Relaxed structures: amorphous Sn29Zn29In28Ge14 oxide

A learned potential made each cell by melting and quenching, and DFT then relaxed it at 0 K.

A cell of the glass, with its volume free (Ge6In10O60Sn11Zn11), relaxed in r2SCAN+rVV10:
98
Lattice="10.7481 0 0 0 10.7481 0 0 0 10.7481" pbc="T T T"
O 8.265 6.653 0.029
Sn 4.971 8.636 0.021
O 5.375 6.668 0.144
O 7.628 0.978 0.252
Sn 3.784 4.017 0.306
In 9.815 5.192 0.5
In 1.74 7.523 1.003
O 0.629 9.379 1.033
Zn 3.728 0.86 1.274
O 5.588 4.486 1.353
O 3.598 8.197 1.396
In 9.395 8.438 1.446
O 2.764 5.534 1.551
O 10.68 6.756 1.613
O 6.421 9.2 1.618
O 9.96 2.279 1.661
In 0.318 0.54 1.917
Zn 4.591 6.38 1.928
O 3.467 3.1 2.136
Sn 7.147 0.418 2.158
O 5.326 1.183 2.298
O 8.723 4.748 2.342
O 2.253 0.634 2.538
O 9.085 10.347 2.514
Zn 5.815 3.052 2.715
O 8.095 7.603 2.891
O 7.597 2.107 3.179
Sn 2.325 4.276 3.181
Ge 6.549 8.429 3.239
Sn 9.385 3.047 3.38
O 0.396 4.289 3.635
O 5.299 7.231 3.55
Sn 8.663 5.942 3.906
O 6.794 9.912 4.142
In 3.01 0.047 4.328
O 2.614 8.84 4.33
Zn 9.115 0.122 4.49
O 10.421 1.677 4.487
O 5.254 3.888 4.464
O 2.622 5.709 4.567
O 2.495 2.892 4.83
O 8.542 4.13 4.927
O 10.145 6.761 4.885
In 3.781 7.429 5.089
O 4.59 1.127 5.223
O 7.375 6.66 5.29
Ge 4.17 2.834 5.41
O 10.075 9.419 5.358
In 0.733 5.378 5.518
O 8.106 0.914 5.912
Zn 6.211 0.135 5.954
Zn 0.981 2.147 5.981
In 6.321 5.012 5.998
Zn 8.919 7.915 5.997
O 1.722 0.234 6.145
O 4.862 9.164 6.355
Ge 0.523 9.732 6.557
In 8.727 2.826 6.674
O 4.778 6.388 6.708
O 10.69 3.83 6.781
O 4.295 3.554 6.983
O 1.62 8.414 7.078
O 7.003 3.677 7.324
O 7.687 8.786 7.274
O 1.678 5.827 7.392
Zn 8.445 0.095 7.722
O 9.869 7.419 7.698
Sn 5.813 7.955 7.709
In 3.313 9.749 7.751
O 6.513 0.714 7.934
O 3.954 0.994 8.035
O 1.591 2.404 8.032
Zn 3.836 5.173 8.026
Zn 5.637 2.483 8.117
O 10.397 10.128 8.059
Ge 0.78 7.141 8.296
O 9.131 1.834 8.46
O 6.943 6.373 8.457
Sn 0.885 4.167 8.678
O 4.139 8.175 8.871
Ge 2.62 1.429 9.059
Sn 8.373 7.776 9.073
O 1.997 10.524 9.295
O 0.069 5.862 9.409
O 5.216 4.044 9.498
O 2.677 4.783 9.532
O 6.615 8.89 9.529
Zn 6.328 0.24 9.744
O 1.214 8.165 9.68
Ge 0.322 9.86 9.861
O 9.369 9.109 10.182
Sn 6.678 5.235 10.341
Sn 9.23 2.152 10.416
O 0.066 3.495 10.362
O 8.197 3.951 10.435
O 10.693 0.725 10.535
O 3.053 2.155 10.577
O 4.634 10.575 10.597

A cell of the glass, with its volume free (Ge5In12O61Sn11Zn11), relaxed in r2SCAN+rVV10:
100
Lattice="10.8069 0 0 0 10.8069 0 0 0 10.8069" pbc="T T T"
O 6.193 10.049 0.058
In 2.834 8.825 0.151
O 5.743 1.814 0.269
O 8.376 7.198 0.422
In 4.76 5.833 0.512
O 9.99 5.271 0.651
Sn 7.858 9.054 0.665
O 7.47 3.977 0.942
Ge 5.277 0.311 1.128
Sn 1.022 6.08 1.123
O 3.638 10.544 1.131
Ge 0.182 10.699 1.097
Sn 2.517 3.103 1.244
O 3.09 6.89 1.411
O 4.243 4.042 1.612
O 9.584 9.665 1.553
In 9.691 3.015 1.724
Sn 8.198 5.737 1.81
O 6.254 6.335 1.869
O 1.409 9.694 1.91
In 5.986 2.962 2.139
O 0.04 1.293 2.173
O 1.038 4.127 2.254
O 7.017 9.302 2.5
O 5.57 0.848 2.799
O 7.994 1.863 2.813
O 2.824 1.913 2.851
O 0.787 7.058 2.867
O 9.066 4.443 3.128
Sn 2.634 10.8 3.145
In 10.145 8.547 3.342
O 8.522 7.086 3.401
In 3.026 7.294 3.379
Zn 6.515 7.598 3.375
O 3.904 9.331 3.545
Sn 7.326 0.102 3.768
O 6.108 4.074 3.904
Zn 10.497 1.042 4.125
Zn 1.315 4.181 4.108
O 9.204 10.272 4.267
O 5.024 7.011 4.444
In 7.919 3.353 4.564
O 1.171 10.692 4.57
O 2.719 5.483 4.651
O 9.64 2.353 5.244
In 4.629 4.772 5.169
Zn 9.171 6.385 5.176
O 2.506 8.144 5.233
O 6.116 9.927 5.193
O 7.163 1.482 5.402
O 4.095 2.388 5.404
O 0.119 5.244 5.423
O 10.573 7.912 5.391
Sn 4.495 8.712 5.506
O 1.289 2.885 5.572
Sn 1.365 6.728 5.922
Zn 0.053 9.787 5.999
In 5.373 0.91 6.248
O 8.587 4.614 6.237
O 7.732 7.275 6.301
O 3.688 10.393 6.375
Ge 2.728 2.531 6.491
Zn 8.609 1.199 6.694
Sn 10.447 3.634 6.676
O 5.841 4.517 6.826
O 9.203 10.168 7.146
O 3.208 4.065 7.224
O 4.506 7.583 7.172
Sn 7.26 5.68 7.462
O 1.094 9.655 7.652
O 2.244 1.408 7.758
O 10.232 1.973 7.819
O 1.76 6.859 7.822
Ge 2.624 10.486 7.807
Sn 8.1 8.617 7.866
O 6.194 9.601 8.048
O 5.056 1.668 8.132
Zn 4.904 3.524 8.321
O 9.626 7.333 8.341
O 0.482 4.35 8.366
O 7.737 1.371 8.632
Ge 5.165 8.221 8.658
In 2.453 5.217 8.814
O 6.746 7.213 8.768
Zn 0.532 8.13 8.786
O 8.105 4.755 8.997
In 9.65 0.429 9.121
O 3.542 9.729 9.09
Zn 6.098 0.435 9.198
Zn 0.511 2.781 9.518
O 4.505 4.971 9.461
O 8.525 9.554 9.674
Zn 9.326 6.108 9.785
In 7.711 2.966 9.939
O 4.548 7.726 10.23
O 0.439 10.495 10.208
O 9.59 2.23 10.59
O 1.14 7.609 10.551
O 1.769 1.983 10.676
O 2.024 4.784 10.781

A cell of the glass, with its volume free (Ge5In10O61Sn12Zn12), relaxed in r2SCAN+rVV10:
100
Lattice="10.8557 0 0 0 10.8557 0 0 0 10.8557" pbc="T T T"
O 2.551 2.581 0.099
In 1.126 6.98 0.177
O 6.793 5.86 0.263
Ge 0.312 0.63 0.424
Ge 8.606 5.808 0.393
O 7.577 2.29 0.56
O 1.573 5.071 0.589
O 9.549 10.749 0.568
O 5.103 3.169 0.652
O 0.004 2.305 0.88
O 4.642 8.335 0.868
Zn 3.294 9.772 0.896
Sn 3.395 4.228 0.98
O 9.929 6.892 1.045
O 6.796 10.748 1.375
O 1.53 10.817 1.457
Sn 5.845 1.623 1.681
O 8.26 8.776 1.719
Sn 9.178 3.096 1.756
O 2.004 7.973 1.796
O 4.132 0.612 1.857
O 4.47 5.664 1.895
Zn 6.15 8.834 1.945
O 8.212 4.893 2.017
Zn 3.813 7.403 2.59
In 2.43 1.458 2.696
Sn 8.554 10.523 2.709
O 2.94 3.5 2.919
In 6.296 5.21 2.872
O 8.885 1.561 2.987
Zn 8.752 7.393 3.004
O 6.223 2.763 3.219
O 6.793 7.303 3.191
O 10.206 3.82 3.396
In 1.038 7.741 3.636
O 4.704 8.894 3.573
O 10.102 9.6 3.663
O 0.792 1.252 3.98
O 2.757 6.609 4.198
O 10.139 6.911 4.163
O 7.27 10.297 4.254
Sn 3.076 4.709 4.609
O 5.087 4.745 4.633
O 7.615 5.232 4.571
Zn 9.524 5.229 4.675
O 3.466 0.943 4.772
O 1.747 9.308 4.838
Zn 3.601 9.832 4.78
In 6.319 8.505 4.913
In 5.385 2.433 5.022
Sn 10.672 2.733 4.985
Sn 0.2 10.502 5.153
O 1.243 4.359 5.311
O 9.554 0.965 5.757
O 3.606 3.145 6.027
Ge 6.592 5.284 5.957
Zn 7.775 0.008 6.115
O 5.697 6.825 6.113
Ge 2.731 1.644 6.292
O 9.662 3.999 6.259
O 4.638 9.233 6.443
O 6.019 1.012 6.49
O 1.004 1.846 6.472
O 6.494 3.586 6.459
O 7.612 8.92 6.628
Zn 1.07 4.834 7.139
O 3.551 5.568 7.165
O 7.85 5.934 7.223
O 0.297 10.124 7.217
Sn 4.18 7.482 7.346
O 3.087 0.581 7.631
Zn 4.922 10.621 7.773
In 10.234 1.126 7.869
Sn 6.524 2.287 8.032
O 2.486 8.041 8.141
O 8.154 0.998 8.238
Sn 9.177 4.638 8.236
Sn 7.507 7.738 8.23
O 2.083 3.683 8.421
Ge 3.658 4.412 8.519
O 4.704 3.016 8.641
O 0.069 5.559 8.564
O 10.196 2.943 8.741
Sn 1.718 9.792 8.694
O 5.582 7.535 8.794
O 7.448 3.817 8.931
O 5.703 0.792 9.312
O 0.644 0.564 9.544
O 7.926 9.274 9.508
O 8.711 6.727 9.576
Zn 3.691 1.445 9.817
O 3.229 10.347 9.892
O 3.953 5.318 10.023
O 0.547 8.68 10.039
In 0.741 3.635 10.11
In 7.612 0.357 10.233
Zn 6.586 3.964 10.62
Zn 5.144 6.853 10.637
O 9.509 4.35 10.809
In 9.42 8.649 10.768

A cell of the glass, with its volume free (Ge6In12O63Sn11Zn11), relaxed in r2SCAN+rVV10:
103
Lattice="10.9629 0 0 0 10.9629 0 0 0 10.9629" pbc="T T T"
O 1.767 8.341 0.085
O 7.268 9.041 0.078
O 2.459 10.853 0.052
O 8.401 0.859 0.15
O 4.268 6.569 0.352
In 6.605 10.853 0.908
O 10.481 10.701 1.277
O 0.579 2.891 1.398
O 7.209 6.393 1.373
O 10.583 6.483 1.435
In 1.275 9.7 1.575
O 4.443 1.393 1.679
O 7.338 2.929 1.801
O 4.837 4.357 1.781
Zn 0.88 4.877 1.772
O 5.325 9.401 1.776
Ge 4.108 5.966 1.999
O 2.473 5.857 2.548
In 6.928 8.202 2.557
In 6.828 4.819 2.658
O 7.509 0.018 2.801
O 2.261 0.052 2.855
O 8.929 8.511 2.866
Zn 4.279 10.668 2.888
Zn 0.89 1.726 2.978
Zn 3.95 2.851 2.963
O 5.196 6.807 3.141
Zn 9.4 10.38 3.075
O 0.815 8.544 3.248
Sn 10.269 7.1 3.304
In 7.349 1.842 3.662
O 2.114 3.081 3.66
O 0.268 5.264 3.732
O 9.482 2.23 3.917
O 8.432 5.631 3.983
O 4.878 1.3 4.148
O 0.068 0.181 4.187
Zn 9.731 4.084 4.17
O 4.166 4.551 4.316
O 3.72 9.32 4.327
O 6.679 3.617 4.425
Sn 2.2 4.98 4.456
Sn 1.777 9.914 4.528
O 6.479 8.475 4.69
Sn 4.675 7.638 4.988
O 2.887 6.769 5.249
O 9.936 7.233 5.328
O 8.734 10.388 5.263
Ge 4.098 1.099 5.706
Sn 9.875 1.131 5.654
Sn 5.326 4.108 5.806
O 2.529 0.333 5.922
O 6.082 6.019 6.024
O 1.087 8.862 6.036
O 9.875 4.461 6.139
Sn 8.37 6.122 6.059
O 8.168 2.062 6.227
In 6.977 9.788 6.166
O 3.811 2.728 6.346
O 0.494 2.184 6.428
O 1.755 4.784 6.402
In 10.037 9.018 6.415
O 5.324 0.147 6.56
Ge 0.374 3.876 6.887
O 4.486 8.076 7.009
In 2.38 7.705 7.134
O 8.303 7.981 7.165
O 10.484 10.9 7.19
O 5.997 3.14 7.445
Ge 7.772 3.166 7.55
O 7.952 4.948 7.666
In 1.394 0.616 7.817
Zn 5.396 6.563 7.943
O 7.089 10.032 8.239
Zn 4.102 3.077 8.3
O 1.981 9.609 8.402
O 4.129 5.128 8.452
O 0.724 3.735 8.6
O 1.391 6.8 8.638
In 5.206 10.778 8.601
O 3.412 1.102 8.725
O 8.334 2.302 8.924
Zn 2.257 5.112 9.029
Sn 8.089 8.58 9.236
O 6.572 7.116 9.363
O 9.802 9.658 9.625
O 9.326 7.009 9.66
O 0.092 1.296 9.822
O 4.394 9.225 9.784
Ge 2.666 9.414 9.968
O 3.405 3.309 10.218
O 6.518 4.22 10.232
O 5.721 1.065 10.292
In 0.271 6.94 10.436
Sn 0.096 3.272 10.476
Zn 4.711 4.786 10.502
In 7.92 5.755 10.452
Ge 9.93 0.127 10.597
O 1.159 5.015 10.74
Sn 3.734 1.475 10.826
Sn 7.653 2.697 10.776
O 9.231 4.023 10.817
Zn 5.511 8.02 10.914

A cell of the glass, with its volume free (Ge5In10O60Sn12Zn11), relaxed in r2SCAN+rVV10:
98
Lattice="10.7245 0 0 0 10.7245 0 0 0 10.7245" pbc="T T T"
O 10.309 3.658 0.091
O 2.409 9.412 0.125
Sn 9.14 8.229 0.17
In 6.046 3.141 0.391
Sn 0.611 5.311 0.693
O 7.557 7.205 0.776
O 4.009 0.843 0.927
O 0.957 1.275 0.896
O 8.401 0.672 1.063
Zn 8.153 5.383 1.061
Zn 9.521 2.316 1.221
O 1.932 6.771 1.153
Sn 0.782 9.993 1.174
Sn 2.732 2.386 1.409
O 4.43 3.508 1.634
O 4.332 7.756 1.59
O 7.647 3.647 1.699
O 1.808 4.129 1.839
O 6.239 9.702 1.825
O 9.876 9.013 1.904
In 3.515 5.479 2.043
O 9.876 5.661 2.02
In 4.004 9.801 2.032
Ge 7.314 0.238 2.367
In 6.324 7.674 2.445
O 1.96 9.698 2.755
O 6.335 1.594 2.951
O 5.486 5.789 3.001
O 9.579 2.295 3.125
O 2.917 1.692 3.278
O 8.065 7.298 3.634
In 7.645 3.239 3.759
Zn 9.324 8.825 3.806
O 8.1 10.455 3.919
In 10.073 5.81 4.05
O 4.51 10.375 4.066
Zn 1.917 0.18 4.171
Sn 4.673 1.783 4.259
O 3.231 5.06 4.306
O 5.678 3.544 4.478
O 10.722 7.699 4.477
O 5.745 8.196 4.541
Ge 4.951 5.135 4.552
Ge 10.328 2.334 4.703
O 0.306 3.973 4.819
O 8.277 5.125 5.004
O 0.648 1.068 5.284
Ge 4.347 9.138 5.41
O 8.75 2.371 5.537
Sn 7.231 7.021 5.454
O 3.411 2.457 5.722
O 3.3 7.741 5.704
Zn 1.348 7.864 5.746
O 5.975 1.342 5.769
Sn 7.216 10.515 5.805
O 2.739 10.187 5.905
In 2.113 4.163 5.98
O 5.623 5.841 6.012
O 8.277 8.823 5.959
O 1.281 6.008 6.49
Zn 8.809 4.022 6.575
O 5.542 9.482 6.718
Sn 2.432 1.169 6.92
Zn 3.506 6.72 7.328
O 7.021 3.634 7.399
O 1.333 2.745 7.468
O 7.507 6.861 7.518
O 3.415 4.791 7.617
O 0.057 8.117 7.551
O 7.459 0.417 7.679
Zn 8.945 8.387 7.713
Sn 6.05 1.927 7.882
O 4.223 1.12 7.99
O 9.728 4.873 7.969
Sn 6.278 5.248 8.342
Sn 0.465 6.213 8.299
In 6.156 8.571 8.549
O 5.064 6.799 8.595
O 1.755 0.307 8.654
O 2.259 7.519 8.776
Zn 1.12 9.209 8.81
O 9.404 1.859 9.194
O 5.063 3.703 9.165
Ge 3.297 4.337 9.344
In 0.686 2.189 9.432
Zn 8.927 3.745 9.359
O 8.036 9.078 9.353
O 1.502 4.95 9.521
In 3.676 0.209 9.746
Zn 8.173 0.468 9.674
O 6.427 1.51 9.848
O 4.659 9.1 9.811
O 2.715 2.74 10.047
O 7.364 4.734 9.995
O 10.226 6.675 10.139
O 10.475 9.604 10.183
Sn 3.35 7.568 10.495
O 3.895 5.559 10.566

A cell of the glass, with its volume free (Ge6In12O64Sn11Zn12), relaxed in r2SCAN+rVV10:
105
Lattice="11.0805 0 0 0 11.0805 0 0 0 11.0805" pbc="T T T"
O 10.408 4.828 0.033
O 5.684 3.683 0.217
O 5.446 6.494 0.152
O 2.238 5.641 0.279
Zn 2.164 1.472 0.414
Ge 6.163 8.138 0.511
Sn 10.113 6.99 0.591
O 8.837 0.631 0.695
O 4.873 9.394 0.714
In 4.089 4.881 0.825
O 1.765 8.745 0.856
O 7.447 9.324 0.891
O 6.045 1.089 1.017
O 8.328 6.155 1.122
O 8.419 3.282 1.354
O 10.04 8.925 1.457
Zn 1.98 6.979 1.713
Sn 6.527 2.821 1.892
Zn 10.119 4.24 1.965
O 2.424 0.946 2.212
O 0.13 6.343 2.155
In 6.35 10.56 2.269
O 6.293 7.653 2.372
In 2.074 10.039 2.376
O 3.869 6.149 2.508
O 3.379 3.597 2.566
O 6.377 4.573 2.924
Sn 7.603 6.218 3.039
Zn 4.539 8.085 3.003
O 10.995 3.086 3.199
O 2.585 8.276 3.255
Zn 3.711 1.819 3.436
Sn 9.652 9.5 3.417
O 0.345 10.529 3.429
O 4.77 10.108 3.549
O 8.073 10.774 3.452
O 5.661 2.065 3.613
Zn 0.655 1.374 3.732
Ge 3.322 4.924 3.688
O 9.187 4.964 3.704
O 8.954 7.625 3.729
In 10.679 6.408 4.197
O 1.893 5.739 4.282
O 2.263 1.906 4.847
Sn 9.912 3.383 4.91
In 6.154 3.704 4.976
O 4.496 7.535 4.956
O 6.941 5.892 5.072
Sn 2.379 7.549 5.127
O 0.442 8.014 5.136
O 4.188 4.523 5.205
In 8.506 0.616 5.333
O 10.421 1.516 5.325
O 8.013 2.766 5.257
O 9.689 9.965 5.42
In 4.81 9.982 5.622
O 11.052 4.899 5.728
Ge 5.973 7.113 5.83
O 6.627 8.724 5.96
O 2.706 9.355 6.071
O 4.264 0.815 6.223
In 0.481 9.885 6.257
Ge 2.663 1.515 6.504
O 7.084 0.123 6.732
O 2.535 6.688 6.937
O 6.006 3.266 7.173
In 3.368 4.857 7.217
O 1.374 0.557 7.299
O 5.293 6.549 7.343
Zn 5.745 1.319 7.371
O 9.786 3.46 7.377
Ge 10.841 4.866 7.489
O 3.124 2.802 7.646
O 8.822 8.532 7.594
Zn 3.448 8.257 7.683
O 5.052 9.661 7.842
Sn 7.148 9.491 7.924
In 7.858 3.587 8.016
O 9.89 6.198 7.988
O 0.443 8.811 8.078
O 1.219 4.595 8.429
Ge 10.075 7.832 8.637
O 4.295 4.937 9.13
Zn 0.805 0.845 9.157
O 7.465 5.275 9.211
O 5.322 1.04 9.305
Sn 5.801 6.294 9.263
O 7.84 10.608 9.433
In 4.524 2.901 9.532
O 3.183 8.504 9.501
O 6.332 8.213 9.644
O 8.109 2.649 9.811
In 4.389 10.222 9.875
Sn 1.366 9.092 10.04
O 0.309 7.304 10.074
O 10.911 10.448 10.089
O 2.438 0.006 10.16
O 9.07 8.035 10.171
Zn 7.124 1.059 10.421
Sn 1.163 4.266 10.428
O 0.41 2.303 10.479
O 2.884 3.127 10.788
Zn 7.97 4.541 10.946
Sn 9.105 9.97 10.947
Zn 9.619 2.18 11.056
